Relaxed surfaces of TaKSi6Ba6F42 (R-3)

Miller indices refer to the conventional cell with roughly a = 19.3 Å, c = 7.1 Å. A slab's termination, or an adsorbate's site, needn't be the most stable one. Unless it was free, the lattice is the bulk crystal's, which may come from another functional.

A (11-20) slab (12 Ba, 84 F, 2 K, 12 Si and 2 Ta atoms), relaxed in r2SCAN with the first 73 atoms held:
112
Lattice="6.9996 0 0 2.3332 11.0502 0 0 0 36.3216" pbc="T T F"
F 3.27 4.424 12.009
Ba 8.096 7.818 12.134
Si 4.612 7.906 12.083
F 3.707 0.356 12.183
F 3.604 9.248 12.336
F 5.729 1.685 12.403
F 3.604 7.003 13.118
F 8.047 10.491 13.192
Si 4.721 0.795 13.439
F 5.598 8.342 13.404
Ba 1.237 0.795 13.541
F 5.937 4.286 13.53
F 3.735 2.157 13.723
F 7.936 5.616 13.758
F 0.932 3.368 14.546
F 6.063 10.959 14.511
F 5.729 1.239 14.739
Ba 3.429 4.73 14.728
Si 6.945 4.73 14.83
F 8.401 8.234 14.865
F 5.953 6.084 15.077
F 3.396 9.573 15.151
F 5.937 3.84 15.866
F 3.396 7.327 15.933
F 7.959 5.169 16.086
Ba 5.904 8.758 16.135
Si 2.388 8.669 16.186
F 1.397 1.101 16.26
F 8.396 10.041 16.418
F 3.38 2.477 16.514
F 8.374 7.801 17.194
F 3.396 0.238 17.298
Ba 5.904 1.498 17.512
F 3.543 5.033 17.47
F 3.38 9.132 17.482
Si 2.388 1.586 17.563
F 1.374 2.893 17.811
F 5.789 6.535 17.769
F 1.401 0.66 18.601
F 5.789 4.024 18.62
F 3.396 2.038 18.852
K 1.167 5.525 18.919
Ta 4.666 5.525 18.919
F 5.937 9.012 18.987
F 3.543 7.026 19.218
F 7.931 10.391 19.238
F 7.959 8.157 20.028
F 3.543 4.516 20.07
Si 6.945 9.465 20.275
Ba 3.429 9.553 20.327
F 5.953 1.918 20.357
F 5.789 6.017 20.369
F 5.937 10.812 20.541
F 0.959 3.249 20.645
F 5.953 8.573 21.325
F 0.937 1.01 21.421
F 7.936 9.95 21.579
Ba 3.429 2.293 21.704
Si 6.945 2.381 21.653
F 1.374 5.881 21.753
F 5.937 3.723 21.905
F 3.396 7.21 21.973
F 5.937 1.478 22.687
F 3.38 4.966 22.762
F 0.932 2.816 22.974
Si 2.388 6.321 23.009
Ba 5.904 6.32 23.111
F 3.604 9.811 23.1
F 3.27 0.091 23.328
F 8.401 7.682 23.292
F 1.397 5.434 24.081
F 5.598 8.893 24.116
Ba 8.096 10.255 24.298
F 8.054 10.615 7.727
F 1.076 1.041 7.999
F 3.492 9.621 8.764
Ta 9.298 11.038 9.074
F 5.808 1.493 9.497
F 1.15 3.51 9.507
K 3.436 0.018 9.629
F 3.262 4.764 9.668
F 8.229 9.886 10.225
F 3.2 2.568 10.495
F 0.95 0.468 10.66
Si 2.239 3.95 10.698
F 3.627 7.465 10.816
Ba 5.722 3.935 10.858
F 1.268 5.351 10.973
F 5.657 8.777 11.08
F 1.26 3.11 11.831
F 5.625 6.533 11.833
F 3.405 6.768 24.305
F 3.642 2.77 24.447
Si 4.625 10.261 24.408
F 1.278 0.555 24.683
F 5.701 3.98 24.69
F 5.583 1.7 25.452
F 3.614 9.363 25.452
F 5.642 10.694 25.637
Ba 1.181 3.24 25.658
Si 4.682 3.114 25.773
F 6.191 6.627 25.768
F 3.788 4.565 26.044
F 8.153 8.016 26.05
F 3.596 2.338 26.768
F 8.183 5.73 26.816
Ba 3.706 7.093 26.947
F 5.758 3.468 26.997
Si 7.169 7.101 27.133
F 6.149 8.41 27.348
F 6.164 6.193 28.105
F 8.239 7.519 28.349

A (41-50) slab (18 Ba, 126 F, 3 K, 18 Si and 3 Ta atoms), relaxed in r2SCAN:
168
Lattice="6.9996 0 0 -2.3332 29.2362 0 0 0 25.8695" pbc="T T F"
F 3.406 17.308 7.619
F -1.107 16.015 7.706
F 3.693 4.572 8.034
F 1.095 8.766 8.046
F 3.241 7.612 8.134
F 5.722 13.047 8.078
F 1.428 21.46 8.149
F 6.005 0.467 8.173
F 5.854 3.451 8.199
F 0.832 11.776 8.162
F -0.992 25.585 8.211
F 3.529 20.183 8.305
F 1.134 24.386 8.336
F -1.202 28.494 8.294
F -1.257 18.332 8.836
Ta 4.654 16.753 8.9
F 3.592 15.152 9.035
F 5.649 5.618 9.101
F 3.09 9.774 9.067
F 1.021 1.409 9.229
Si 2.186 8.307 9.23
Si -0.199 12.517 9.242
F 0.761 13.904 9.165
F 3.451 22.362 9.193
Ba 1.295 4.097 9.314
Si 4.765 4.156 9.253
Ba 5.66 8.375 9.278
Si 2.468 20.947 9.345
F 1.016 26.54 9.271
F 3.878 2.68 9.429
F 1.288 6.856 9.416
F 5.834 11.084 9.371
Ba 3.278 12.418 9.365
K 1.152 16.709 9.438
Si 0.076 25.113 9.397
Si -2.261 29.216 9.352
Ba -1.001 21.018 9.492
Ba 3.574 25.066 9.511
F 3.795 27.787 9.529
Ba 1.239 29.215 9.511
F 1.497 19.577 9.553
F -0.859 23.676 9.571
F 3.588 17.589 10.269
F 3.723 4.874 10.379
F 1.164 9.056 10.387
F 5.791 13.239 10.427
F 5.7 16.079 10.373
F 6.063 0.74 10.519
F 5.806 3.693 10.549
F 3.233 7.851 10.485
F 0.805 11.933 10.532
F 1.487 21.778 10.501
F 3.478 20.454 10.648
F -0.941 25.859 10.558
F -1.254 28.707 10.649
F 1.087 24.602 10.689
F 5.882 6.87 11.523
F 3.635 10.997 11.635
F 1.27 15.17 11.611
F -1.048 19.299 11.556
F 1.379 2.654 11.705
F 1.145 5.357 11.722
F 3.281 13.831 11.691
F 3.79 23.529 11.724
F 5.631 9.602 11.802
F 0.958 17.957 11.799
F 1.339 27.682 11.817
F 3.369 1.258 11.874
F 3.337 26.322 11.91
F -1.218 22.181 11.957
F 3.3 15.999 12.64
F 0.909 20.141 12.714
F 3.382 3.43 12.819
F 1.113 7.788 12.772
F 5.63 11.778 12.755
Si 2.3 14.642 12.819
Si -0.074 18.764 12.843
Ta 0 6.265 12.935
K 3.5 6.265 12.935
Si 4.626 10.419 12.901
Ba 1.136 10.515 12.907
Ba 5.815 14.58 12.858
Ba 3.404 18.799 12.88
F -1.252 24.361 12.902
F 3.342 28.504 12.863
Ba 5.864 2.015 12.963
Si 2.374 2.11 12.969
F 1.324 13.262 13.006
F -1.081 17.404 12.967
Ba 1.263 22.966 12.99
Si 4.74 23.002 13.027
Ba -1.149 27.186 13.012
F 1.37 0.752 13.115
F 5.886 4.742 13.097
F 3.618 9.1 13.051
Si 2.366 27.123 13.05
F 3.757 21.625 13.156
F 1.366 25.767 13.229
F -1.115 19.585 13.912
F 3.63 11.271 13.996
F 1.329 15.443 13.959
F 1.369 2.928 14.067
F 5.855 7.173 14.148
F 3.327 14.084 14.052
F 0.877 18.237 14.146
F 3.708 23.809 14.071
F 3.365 1.533 14.235
F 5.621 9.876 14.165
F 1.386 27.935 14.179
F 1.118 5.66 14.346
F -1.285 22.467 14.313
F 3.396 26.596 14.258
F 5.921 13.059 15.22
F 3.579 17.164 15.181
F 1.188 21.312 15.222
F 6.194 0.597 15.338
F 1.194 8.836 15.32
F 5.608 15.906 15.312
F 3.766 4.678 15.385
F 0.937 11.79 15.35
F 3.18 19.987 15.369
F -1.124 28.527 15.443
F 5.836 3.474 15.482
F 3.276 7.656 15.491
F -1.034 25.687 15.497
F 1.078 24.177 15.6
F 0.871 13.979 16.34
F 5.525 18.09 16.299
F 3.169 22.189 16.316
F 3.122 9.85 16.441
Ba 3.427 12.551 16.358
Ba 1.093 16.7 16.358
Ba -1.332 20.748 16.378
K 3.514 25.057 16.431
Ba 3.721 0.112 16.505
F 1.165 1.445 16.499
F 5.712 5.674 16.453
Si -0.072 12.55 16.518
Si 4.591 16.653 16.472
Si 2.198 20.819 16.525
Si 0.199 0.013 16.627
Ba 1.34 4.155 16.591
Si 4.813 4.223 16.639
Si 2.235 8.374 16.617
Ba 5.705 8.433 16.556
F 5.978 11.121 16.641
F 3.65 15.226 16.599
F 1.216 19.404 16.677
F 3.905 27.862 16.705
F 3.91 2.756 16.802
F 1.351 6.912 16.768
F 1.075 26.614 16.834
F -1.076 23.433 17.033
Ta 0.013 25.013 16.969
F 3.532 17.38 17.534
F 5.868 13.272 17.575
F 1.138 21.583 17.565
F 6.168 0.754 17.708
F 3.759 4.917 17.735
F 1.145 9.079 17.67
F 0.995 12.063 17.696
F 5.659 16.181 17.659
F 3.239 20.306 17.721
F 5.904 3.764 17.824
F 3.307 7.958 17.836
F -1.056 28.719 17.791
F -1.226 25.751 18.163
F 1.26 24.458 18.25

A (10-10) slab (12 Ba, 84 F, 2 K, 12 Si and 2 Ta atoms), relaxed in r2SCAN with the first 48 atoms held:
112
Lattice="6.9996 0 0 0 19.1396 0 0 0 28.7713" pbc="T T F"
F 5.626 6.736 11.979
F 1.047 13.412 12.182
F 0.932 0.319 12.283
Ba 1.096 5.378 12.418
Si 4.612 5.48 12.419
F 1.21 10.72 12.633
F 1.397 16.638 12.633
F 0.937 2.66 12.724
F 3.604 4.181 12.863
Ba 3.429 1.407 13.121
F 3.456 9.271 13.124
F 3.396 15.372 13.101
Si 6.945 1.356 13.209
F 3.604 6.516 13.308
F 3.604 12.556 13.425
F 3.38 17.702 13.541
F 5.937 0.068 13.661
F 5.598 5.197 13.78
F 5.626 11.295 13.899
Ba 5.904 16.355 13.916
Si 2.388 16.406 14.004
F 5.953 2.405 14.1
F 6.04 8.461 14.255
F 5.598 13.624 14.332
F 1.401 15.085 14.44
F 0.959 1.109 14.516
F 1.047 7.164 14.671
Si 4.612 12.303 14.767
Ba 1.096 12.354 14.856
F 1.374 17.414 14.872
F 1.401 4.373 14.991
F 1.063 9.502 15.11
F 3.619 11.007 15.23
F 3.396 16.153 15.346
F 3.396 3.054 15.463
F 3.543 0.299 15.647
Si 0.055 8.214 15.563
Ba 3.57 8.162 15.651
F 3.604 13.338 15.671
F 3.396 5.389 15.909
F 6.063 6.91 16.048
F 5.603 12.072 16.139
F 5.789 17.989 16.139
Si 2.388 4.09 16.353
Ba 5.904 4.192 16.353
F 6.068 9.251 16.489
F 5.953 15.297 16.589
F 1.374 2.834 16.792
F 1.021 2.978 7.967
F 3.099 1.688 8.379
F 3.551 17.974 8.746
F 3.114 3.991 8.817
F 5.7 16.869 9.119
Si 2.101 2.729 9.222
Ba 5.561 2.686 9.406
F 6.03 13.949 9.523
F 5.535 0.035 9.561
F 1.103 1.404 9.716
F 1.135 12.728 9.927
Si 4.629 17.788 10.001
F 1.142 9.791 10.144
F 1.103 3.768 10.182
Ba 1.133 17.799 10.151
F 1.04 15.037 10.398
F 3.717 16.421 10.494
F 3.088 2.451 10.633
F 3.58 8.585 10.56
Si 0.063 13.665 10.8
Ba 3.585 13.801 10.945
F 3.609 18.77 10.972
F 3.612 5.717 11.1
F 3.409 11.103 11.067
F 6.083 12.36 11.249
F 5.655 17.585 11.367
F 5.615 4.412 11.514
Ta 2.352 9.587 11.56
F 6.066 14.705 11.767
F 5.927 1.617 11.862
K 5.852 9.613 11.853
F 1.303 8.053 12.024
F 5.696 1.517 16.747
F 1.073 7.953 16.91
K 1.148 19.097 16.918
F 0.934 14.004 17.004
Ta 4.647 19.122 17.211
F 1.385 5.158 17.258
F 1.344 11.124 17.405
F 0.917 16.35 17.522
F 3.387 3.853 17.672
F 3.59 17.607 17.704
F 3.39 9.94 17.799
Ba 3.414 14.909 17.826
Si 6.937 15.044 17.971
F 3.912 7.118 18.138
F 3.42 0.984 18.212
F 3.283 12.289 18.277
F 5.959 13.673 18.373
F 5.897 5.802 18.589
Ba 5.866 10.91 18.62
F 5.858 18.918 18.627
Si 2.371 10.921 18.771
F 5.865 15.982 18.844
F 5.897 8.166 19.055
F 1.465 9.535 19.21
F 0.97 14.761 19.249
Ba 1.439 6.884 19.366
Si 4.899 6.841 19.549
F 1.299 11.84 19.652
F 3.886 5.579 19.955
F 3.449 10.735 20.026
F 3.901 7.881 20.393
F 5.978 6.592 20.804

A (14-50) slab (18 Ba, 126 F, 3 K, 18 Si and 3 Ta atoms), relaxed in r2SCAN with the first 108 atoms held:
168
Lattice="6.9996 0 0 2.3332 29.2362 0 0 0 31.4747" pbc="T T F"
F 1.063 9.849 12.193
F 7.931 25.376 12.205
F 3.543 2.098 12.398
Si 2.388 5.954 12.375
Ba 5.904 6.054 12.356
F 5.937 15.825 12.547
F 5.937 18.203 12.544
F 3.265 11.923 12.708
F 3.27 14.305 12.699
Si 6.945 24.162 12.883
F 1.374 4.804 13.044
F 1.397 7.174 13.043
Ba 3.429 24.228 12.96
F 8.374 20.292 13.106
F 5.789 0.768 13.155
F 5.789 3.419 13.172
Ba 5.762 13.151 13.325
F 7.931 16.996 13.256
Si 2.279 13.117 13.421
F 3.73 9.22 13.584
F 5.953 22.976 13.582
F 5.937 25.348 13.574
F 3.396 21.476 13.749
F 3.38 5.967 13.752
F 3.38 19.097 13.76
K 1.167 2.088 13.929
Ta 4.666 2.088 13.929
F 1.271 11.937 14.109
F 1.286 14.316 14.098
F 8.286 27.446 14.106
F 5.729 8.065 14.283
F 5.713 10.437 14.275
F 7.936 24.193 14.273
Si 2.388 20.296 14.437
Ba 5.904 20.262 14.533
F 3.735 16.416 14.601
F 3.543 0.758 14.686
F 3.543 3.409 14.703
F 3.292 13.121 14.752
F 3.27 26.239 14.815
F 3.292 28.609 14.814
Ba 1.237 9.185 14.898
Si 4.721 9.251 14.975
F 5.937 5.361 15.134
F 8.401 21.49 15.15
F 8.396 19.107 15.159
F 5.729 15.21 15.314
F 5.729 17.588 15.31
F 5.789 2.078 15.46
Ba 5.762 27.359 15.502
Si 2.279 27.459 15.483
F 3.707 10.406 15.637
F 3.735 8.036 15.652
F 3.604 23.564 15.665
F 0.959 4.212 15.838
F 0.932 6.582 15.822
F 3.396 20.29 15.81
F 5.877 12.54 16.015
Si 4.721 16.395 15.992
Ba 8.237 16.496 15.973
F 8.27 26.267 16.164
F 8.27 28.644 16.161
F 5.729 9.257 16.341
F 5.598 22.365 16.325
F 5.603 24.747 16.316
Si 6.945 5.367 16.5
Ba 3.429 5.433 16.577
F 1.374 1.497 16.723
F 3.707 15.245 16.661
F 3.73 17.615 16.66
F 1.123 11.209 16.772
F 1.123 13.86 16.789
Ba 8.096 23.592 16.942
F 3.265 27.438 16.873
Si 4.612 23.558 17.038
F 5.953 4.181 17.199
F 5.937 6.553 17.191
F 6.063 19.661 17.202
F 3.38 0.302 17.377
F 3.396 2.681 17.366
F 5.713 16.409 17.369
K 3.5 12.53 17.546
Ta 7 12.53 17.546
F 1.286 8.651 17.723
F 3.604 22.379 17.726
F 3.619 24.757 17.715
F 0.937 5.398 17.89
F 8.062 18.506 17.901
F 8.047 20.878 17.892
Si 2.388 1.501 18.054
Ba 5.904 1.467 18.15
F 6.068 26.858 18.218
F 5.877 11.199 18.303
F 5.877 13.85 18.32
F 3.27 7.444 18.432
F 3.292 9.814 18.431
F 5.626 23.563 18.369
Ba 3.57 19.626 18.515
Si 7.054 19.693 18.592
F 1.397 0.313 18.776
F 1.401 2.695 18.767
F 8.062 25.651 18.931
F 8.062 28.029 18.927
Ba 5.762 8.564 19.119
Si 2.279 8.664 19.1
F 1.123 12.52 19.077
F 3.604 4.769 19.282
F 6.068 18.478 19.269
F 3.397 13.717 7.977
F 5.472 12.523 8.622
F 5.494 14.866 8.626
F 3.394 21.007 8.657
Si 4.475 13.705 9.257
F 5.826 19.712 9.279
Ba 7.938 13.684 9.445
F 5.783 22.293 9.352
F 5.95 9.797 9.539
F 3.478 12.496 9.99
F 3.482 14.905 10.008
F 1.091 8.76 10.1
F 0.943 11.107 10.135
Ta 4.661 20.967 10.05
F 5.938 17.019 10.518
K 8.137 20.829 10.581
F 5.464 13.69 10.695
Si 7.029 9.825 10.809
F 3.587 19.518 10.787
F 3.539 22.278 10.946
F 1.389 5.965 11.024
Ba 3.523 9.877 10.951
F 7.938 15.803 11.166
F 7.981 18.168 11.189
F 6.103 8.571 11.53
F 6.017 10.969 11.59
F 5.901 24.151 11.564
F 3.451 4.838 11.706
F 3.401 7.197 11.688
F 5.669 20.889 11.688
Si 6.937 17.021 11.847
Ba 3.478 16.933 11.907
F 1.26 13.121 12.05
F 7.97 22.993 12.217
F 6.023 20.837 19.245
F 3.404 1.5 19.424
Ba 3.544 26.961 19.546
Si 7.057 26.832 19.636
F 1.266 7.421 19.787
F 1.215 9.78 19.769
F 5.65 3.65 19.883
F 5.563 6.048 19.943
F 8.124 19.701 19.904
F 5.988 25.741 20.294
F 6.082 28.092 20.302
Ba 1.146 4.742 20.525
F 3.278 8.653 20.45
Si 4.639 4.795 20.665
F 6.216 0.934 20.779
F 8.073 26.83 20.957
F 3.727 3.512 21.341
F 3.577 5.859 21.375
F 1.202 2.124 21.486
F 3.529 28.95 21.462
F 5.719 4.823 21.934
Ba 3.742 0.935 22.032
Si 0.204 0.915 22.217
F 8.519 28.989 22.846
F 6.209 2.096 22.854
F 1.284 0.899 23.495
